Relaxed structures from a DFT study of W on Hf's site near the interface of amorphous HfO2 on amorphous InGa3Zn2O8

They can include metastable forms and reference structures, such as a clean host or a free molecule. Learned potentials proposed many of the starting structures, and made any amorphous part.

A periodic cell (Ga60Hf79In20O320WZn40, charge +2), relaxed in HSE06:
520
Lattice="11 11 0 -11 11 0 0 0 25.96" pbc="T T T"
O -4.721 8.386 0.021
Ga 0.84 15.84 0.142
Ga 0.838 4.872 0.196
O 0.635 1.35 0.381
O 0.629 12.343 0.397
Ga 1.778 9.374 0.55
Ga -9.224 9.341 0.556
O 4.351 6.068 0.684
O -6.721 11.001 0.664
O 4.313 10.988 0.678
O 4.507 16.748 0.731
O 0.506 8.073 0.812
O 3.435 8.456 0.826
O 0.438 19.085 0.839
O -0.746 5.862 0.945
O -7.577 8.458 0.893
O -0.773 16.83 0.92
Zn -6.203 12.911 1.025
Zn 4.763 12.912 0.996
In -1.26 2.41 1.096
In -1.247 13.445 1.109
O 7.622 9.853 1.225
O -3.294 10 1.284
O 1.803 16.499 1.624
O 1.815 5.513 1.682
O -3.82 5.847 1.71
Zn 7.274 11.794 1.682
Zn -3.71 11.856 1.69
Zn 7.036 7.933 1.833
Zn -3.936 7.957 1.793
In -1.241 9.82 1.842
In 9.755 9.771 1.797
O -3.915 16.798 1.789
O -9.97 10.369 1.934
O 1.02 10.369 1.949
Ga -6.526 9.763 2.086
Ga 4.515 9.809 2.113
Ga -9.587 12.279 2.133
Ga 1.394 12.29 2.146
O 6.217 13.619 2.132
Zn 5.693 15.576 2.091
O -7.843 13.033 2.182
O 3.143 13.025 2.18
O -4.715 13.497 2.227
Ga 0.503 17.754 2.238
Ga 0.486 6.779 2.256
O -1.992 7.811 2.346
O -2.028 18.758 2.34
O 0.578 3.005 2.396
O 9.287 11.803 2.443
O 0.576 14.018 2.402
In 3.457 17.754 2.441
O -2.093 3.701 2.547
Ga -2.115 5.588 2.532
In 3.429 6.792 2.532
O -1.654 11.877 2.509
Ga -2.114 16.626 2.536
O -2.105 14.737 2.551
Zn 2.602 3.838 2.695
Zn 2.593 14.845 2.689
Zn -5.033 15.382 2.706
O -5.797 8.062 2.857
O 5.191 8.105 2.862
O -5.259 10.993 2.99
O 5.791 11.057 2.987
O 1.696 7.874 3.123
O 1.715 18.836 3.107
O 4.21 4.921 3.359
O 4.198 15.9 3.362
O -0.417 5.787 3.539
O -7.689 10.156 3.461
O 3.331 10.178 3.463
O -0.409 16.793 3.532
Zn 7.54 13.86 3.611
Ga -9.509 9.636 3.715
Ga 1.495 9.67 3.738
Zn -6.956 11.983 3.701
Zn 4.038 12.028 3.707
Zn -3.206 13.685 3.747
Ga 0.142 4.056 3.882
Ga 0.138 15.064 3.891
O -0.714 20.624 3.936
O -0.709 9.635 3.984
O -9.841 11.746 4.073
O 1.179 11.75 4.089
O -2.819 6.04 4.286
O -2.8 17.068 4.301
In -1.961 7.943 4.497
Ga -4.275 10.629 4.461
Ga 6.756 10.665 4.482
In -0.893 11.748 4.539
In 10.081 11.774 4.491
In -1.938 18.962 4.498
O 1.88 4.274 4.554
O 7.101 8.894 4.65
O 1.871 15.261 4.562
Ga -5.573 7.864 4.708
Ga 5.452 7.916 4.723
O -3.911 8.871 4.679
O -4.487 14.702 4.82
O 3.443 6.895 4.875
O -2.987 11.972 4.945
O 8.031 11.967 4.946
O 3.456 17.888 4.877
O -0.758 2.947 5.034
O -0.819 13.965 5.027
O 6.596 14.566 5.08
Ga 3.427 5.053 5.168
Ga 3.435 16.046 5.158
O -7.314 12.959 5.261
O 3.69 12.955 5.29
Ga -3.786 16.218 5.541
Ga -3.785 5.187 5.55
O 1.605 9.297 5.583
O 1.589 20.273 5.565
O -5.106 6.43 5.71
O 5.894 6.462 5.705
O -5.134 11.222 5.97
O 5.876 11.231 5.983
In -9.098 12.243 6.009
In 1.918 12.241 6.038
Ga 2.754 8.028 6.132
Zn -5.915 13.921 6.107
Ga 2.748 19.014 6.123
Zn 5.07 13.914 6.177
O -6.438 8.682 6.327
O 4.567 8.697 6.322
O -1.27 7.885 6.446
O -0.201 0.311 6.548
O -1.272 18.893 6.452
O -0.187 11.315 6.565
Zn 0.016 9.297 6.705
Zn 0.019 20.306 6.704
Ga -0.557 3.387 6.803
O 4.098 4.533 6.812
Ga -3.573 12.048 6.795
Ga 7.457 12.104 6.776
Ga -0.564 14.391 6.804
O 4.06 15.529 6.828
Ga -6.27 10.361 7.106
Ga 4.743 10.377 7.118
O -3.058 16.159 7.238
O 1.051 2.627 7.31
O -0.462 5.131 7.294
O -3.056 5.18 7.266
O 1.045 13.639 7.307
O -0.471 16.136 7.293
Zn -5.346 7.216 7.412
Zn 5.658 7.225 7.421
O -7.983 10.992 7.371
O 3.027 10.99 7.392
O -4.66 13.358 7.5
O -1.917 2.313 7.572
Ga -1.881 6.604 7.619
O -1.906 13.31 7.583
O 6.319 13.319 7.574
Ga -1.882 17.602 7.615
O 2.043 7.423 7.706
O 2.036 18.429 7.709
O -2.676 10.732 7.774
O 8.306 10.749 7.784
O -3.601 7.641 8.222
O 7.411 7.629 8.219
Ga -1.081 11.634 8.209
Ga 9.914 11.63 8.195
Zn 0.915 5.891 8.287
Zn 0.915 16.894 8.282
O -5.202 10.428 8.578
O 5.782 10.374 8.609
In -3.313 3.608 8.681
O 0.402 9.809 8.666
In -3.3 14.603 8.678
O 0.407 20.807 8.666
Ga 4.216 4.668 8.763
Ga 4.201 15.67 8.768
O -6.462 6.655 8.886
O 4.545 6.653 8.887
Ga -3.558 9.404 8.851
Ga 7.453 9.398 8.851
Ga -8.798 10.338 8.898
Ga 2.199 10.339 8.913
Zn 1.782 2.65 9.017
Zn 1.765 13.668 9.023
O -7.218 13.875 9.133
O 3.761 13.88 9.149
O -0.805 6.894 9.208
Zn -5.542 12.561 9.155
Zn 5.469 12.55 9.186
O -0.805 17.887 9.21
Ga 2.847 7.387 9.446
Ga 2.847 18.39 9.444
O -4.98 15.637 9.547
O 2.374 5.461 9.59
O -7.534 9.179 9.566
O 3.454 9.172 9.582
O 6.008 15.638 9.55
O 2.362 16.464 9.597
Ga -0.282 8.691 10.019
O -9.045 11.776 9.969
O 1.94 11.786 9.967
O -1.108 11.987 10.035
O 9.906 11.987 10.025
Ga -0.275 19.685 10.016
O -2.06 9.319 10.122
O 8.949 9.312 10.122
O -3.836 13.056 10.072
O 7.176 13.06 10.094
In -4.684 6.638 10.191
In 6.317 6.633 10.206
O -2.135 4.161 10.442
O -2.143 15.162 10.444
O -4.586 8.838 10.466
O 6.426 8.818 10.476
O 1.334 7.828 10.597
O 1.342 18.831 10.603
Ga -1.448 5.869 10.68
Ga -6.142 9.891 10.681
Ga 4.87 9.881 10.667
Ga -1.448 16.866 10.683
O 1.138 3.145 10.757
O -6.177 11.708 10.75
O 4.815 11.701 10.757
O 1.107 14.154 10.76
Ga -2.706 11.945 11.01
Ga 8.311 11.939 11.005
Zn -10.518 11.441 11.129
Zn 0.476 11.459 11.138
O -2.859 6.86 11.163
In -7.685 12.995 11.206
In 3.309 12.998 11.201
O -2.857 17.855 11.175
Ga 1.852 4.806 11.399
Ga 1.834 15.807 11.406
Zn -3.758 14.486 11.568
Zn 7.256 14.478 11.571
O 3.546 4.017 11.685
O -0.021 5.32 11.682
Ga -3.059 8.816 11.671
Ga 7.951 8.808 11.675
O 3.523 15.018 11.694
O -0.035 16.326 11.706
O 0.093 9.605 11.848
O -5.911 6.667 11.87
O 5.091 6.659 11.884
O 0.092 20.596 11.852
In -0.704 3.144 12.027
In -0.718 14.151 12.055
O -3.316 10.696 12.205
O 7.69 10.689 12.195
O -6.48 9.373 12.388
O 4.53 9.374 12.382
Ga 4.73 5.044 12.547
Ga 1.138 8.039 12.487
O -2.637 13.11 12.495
O 8.384 13.099 12.494
Ga 4.722 16.052 12.526
Ga 1.138 19.032 12.499
O 0.012 1.292 12.818
O 2.114 6.323 12.814
O -0.006 12.297 12.828
O 2.104 17.321 12.83
O -8.159 11.962 12.938
O 2.819 11.955 12.921
O -4.767 15.112 13.002
O 6.216 15.102 12.974
Zn -5.309 8.053 13.187
Zn 5.698 8.059 13.188
O 1.291 3.726 13.334
O 1.275 14.721 13.345
O -0.405 7.407 13.396
O -3.404 8.251 13.357
O 7.603 8.253 13.367
O -0.4 18.408 13.427
Zn -0.605 10.42 13.466
Zn 10.401 10.416 13.467
Zn -7.545 10.221 13.631
Zn 3.455 10.227 13.615
O -1.282 4.199 13.802
O -1.29 15.199 13.84
Hf 0.257 5.524 13.859
Hf 0.255 16.52 13.887
Hf 1.577 1.951 14.101
O 2.111 8.618 14.053
Hf -3.577 11.805 14.096
Hf 7.427 11.798 14.078
Hf 1.575 12.943 14.109
O 2.112 19.615 14.063
O 4.302 5.234 14.39
O 4.3 16.241 14.373
Zn -2.081 7.466 14.511
Zn -2.067 18.485 14.528
Hf 3.186 6.925 14.699
O -2.065 10.689 14.726
O 8.934 10.681 14.721
O -5.258 13.034 14.743
O 5.742 13.014 14.715
Hf 3.182 17.922 14.714
O -6.078 7.939 14.97
O 4.932 7.929 14.971
Hf 5.733 15.007 15.04
O -10.47 10.778 15.071
O 0.543 10.797 15.062
Hf -5.255 15.021 15.073
O -4.873 10.622 15.279
O 6.141 10.608 15.271
O -2.517 13.133 15.349
O 8.487 13.13 15.326
O 1.665 5.683 15.356
O 1.666 16.678 15.381
O -7.695 10.577 15.532
O 3.304 10.578 15.52
O -7.96 13.444 15.513
O 3.047 13.437 15.503
O -3.675 5.049 15.581
O -0.92 5.948 15.605
O -3.664 16.048 15.645
O -0.909 16.938 15.642
O 0.42 2.18 15.763
Hf -1.869 4.089 15.791
O 0.418 13.197 15.77
Hf -1.852 15.084 15.838
O -3.044 7.897 16.142
Hf 1.585 9.456 16.146
Hf -1.044 11.85 16.108
Hf 9.947 11.842 16.101
Hf -6.401 11.982 16.117
Hf 4.621 11.967 16.111
Hf -9.419 9.45 16.158
O -3.017 18.89 16.165
Hf 6.185 8.847 16.416
Hf -4.836 8.854 16.426
O 2.715 7.672 16.592
O 2.714 18.675 16.609
O 0.006 8.106 16.704
O 0.005 19.106 16.738
O -0.041 4.117 17.049
O 5.425 14.949 17.035
Hf 0.678 6.197 17.059
O -5.581 14.966 17.079
O -0.037 15.104 17.091
Hf 0.683 17.193 17.094
Hf 1.824 2.98 17.154
Hf 1.844 13.989 17.155
O -0.887 10.376 17.492
O 10.094 10.385 17.513
O -5.515 7.178 17.552
O 5.506 7.172 17.563
O -5.073 12.198 17.633
O 5.966 12.203 17.613
O -2.553 4.28 17.706
Hf -1.865 8.491 17.722
Hf -4.157 5.612 17.799
O -2.544 15.266 17.768
Hf -4.143 16.595 17.842
Hf -1.857 19.487 17.76
O -1.471 1.846 17.875
O -6.053 9.694 17.944
O -3.513 9.689 17.898
O 4.946 9.704 17.89
O 7.49 9.675 17.909
O -8.838 10.094 17.897
O 2.171 10.065 17.901
O -1.454 12.823 17.896
O -7.517 12.875 17.905
O 3.523 12.87 17.886
O 2.175 4.824 18.01
O 2.183 15.828 18.02
Hf -7.314 8.066 18.442
Hf 3.707 8.07 18.409
O 1.031 1.77 18.569
O 1.093 12.768 18.562
O -2.754 6.847 18.669
O -2.758 17.835 18.718
Hf -5.739 13.822 18.82
Hf 5.293 13.833 18.798
Hf -0.949 3.659 18.888
O -0.234 5.771 18.908
Hf -0.932 14.633 18.935
O -0.242 16.75 18.942
O 1.681 7.511 18.995
O 1.659 18.505 19.004
Hf -4.614 10.912 19.21
Hf 6.424 10.932 19.198
Hf 10.092 11.447 19.241
Hf -0.942 11.39 19.256
Hf -8.348 11.494 19.323
Hf 2.69 11.495 19.292
O 6.078 15.758 19.423
O -0.857 8.444 19.533
O -4.854 15.713 19.507
O -0.869 19.412 19.575
O 3.859 6.433 19.663
O 3.835 17.434 19.675
O -4.108 13.081 19.818
O 6.923 13.092 19.804
Hf 1.784 5.621 19.905
Hf 1.782 16.612 19.928
O -6.4 11.935 20.011
O 4.645 11.913 19.993
O -7.749 9.404 20.105
O 3.308 9.394 20.079
O -2.663 10.791 20.108
O 8.379 10.81 20.11
O -10.224 10.768 20.168
O 0.787 10.783 20.17
O 0.723 3.915 20.326
O -2.151 4.535 20.251
O 0.763 14.871 20.328
Hf -1.547 6.509 20.424
O -1.085 13.045 20.446
O 4.208 14.418 20.442
O -2.095 15.514 20.367
O -1.147 2.099 20.465
Hf 0.966 8.772 20.483
O -6.811 14.454 20.458
Hf -1.536 17.511 20.466
Hf 0.969 19.763 20.52
O 6.152 9.735 20.899
O -4.882 9.75 20.945
O 2.407 12.543 21.144
O -8.671 12.62 21.14
Hf 4.723 5.345 21.19
Hf 4.736 16.312 21.174
O 0.407 6.815 21.27
O -2.959 7.687 21.308
Hf -3.498 14.324 21.265
Hf 7.62 14.264 21.277
O 0.406 17.777 21.29
O -2.935 18.703 21.371
Hf 0.535 2.329 21.547
Hf 0.604 13.239 21.497
O 2.653 5.626 21.75
Hf 4.386 9.049 21.807
Hf -2.927 9.627 21.796
Hf 8.125 9.658 21.791
O 2.661 16.589 21.755
Hf -6.644 9.042 21.876
O -0.769 9.49 21.911
O -0.718 20.486 21.949
O -4.37 4.896 21.983
O -5.716 7.176 22.014
O 5.275 7.205 22.034
Hf -6.824 12.988 21.993
Hf 4.244 12.984 21.986
O 2.283 8.469 22.145
O -4.404 15.966 22.072
O 2.272 19.435 22.165
O -1.865 5.719 22.451
O -6.8 10.965 22.539
O 6.245 13.123 22.51
O -4.83 13.194 22.526
O 4.268 10.898 22.579
O -1.891 16.796 22.613
O -2.309 2.843 22.949
Hf -3.772 6.67 22.927
O -2.358 13.8 22.881
O 4.237 14.937 22.896
O -6.812 14.988 22.918
Hf 1.595 6.808 23.038
Hf -3.776 17.747 22.989
O 0.454 3.505 23.146
O 0.489 14.424 23.102
Hf 1.621 17.761 23.078
O 0.432 0.961 23.249
O 0.428 11.915 23.231
O -3.811 8.693 23.491
O 7.094 8.805 23.452
O -2.37 10.759 23.484
O 8.692 10.767 23.491
Hf -0.393 10.159 23.712
Hf -1.312 15.287 23.783
Hf -0.288 21.152 23.755
Hf -1.366 4.41 23.885
O 0.305 8.229 23.951
O -6.722 8.934 24.027
O 3.18 12.686 24.034
O 0.318 19.191 23.978
O -7.84 12.731 24.053
O 4.215 8.82 24.159
O 3.142 6.472 24.398
Hf -3.915 13.249 24.401
Hf 7.094 13.221 24.412
O 3.092 17.355 24.413
O 0.328 5.822 24.519
O -5.217 5.961 24.462
O 0.265 16.779 24.495
O 5.676 6.091 24.558
Hf -7.096 10.866 24.577
Hf 3.922 10.874 24.589
Hf 1.253 2.211 24.671
O -2.512 6.538 24.711
O 6.071 11.309 24.703
O -4.929 11.352 24.707
Hf 1.272 13.148 24.668
Hf 4.11 4.476 24.76
Hf 4.127 15.483 24.764
O -3.007 15.048 24.936
O -2.723 17.873 24.88
O -9.102 10.274 24.951
O 1.945 10.325 24.977
O -2.978 3.923 25.078
Hf -3.532 9.949 25.13
Hf 7.536 9.99 25.075
Hf -0.825 7.374 25.384
W 4.553 7.447 25.396
Hf -6.374 7.453 25.356
O 5.405 14.01 25.399
O -5.583 14.091 25.445
O 2.309 14.813 25.437
Hf -0.855 18.349 25.381
O -0.339 3.514 25.545
O 2.319 3.879 25.462
O -1.429 9.411 25.489
O -0.352 14.478 25.499
O -1.368 20.465 25.502
Zn -3.808 5.489 25.806
O 6.055 8.301 25.947
O 8.198 12.259 25.878
O -2.777 12.4 25.881
Zn -3.771 16.491 25.885
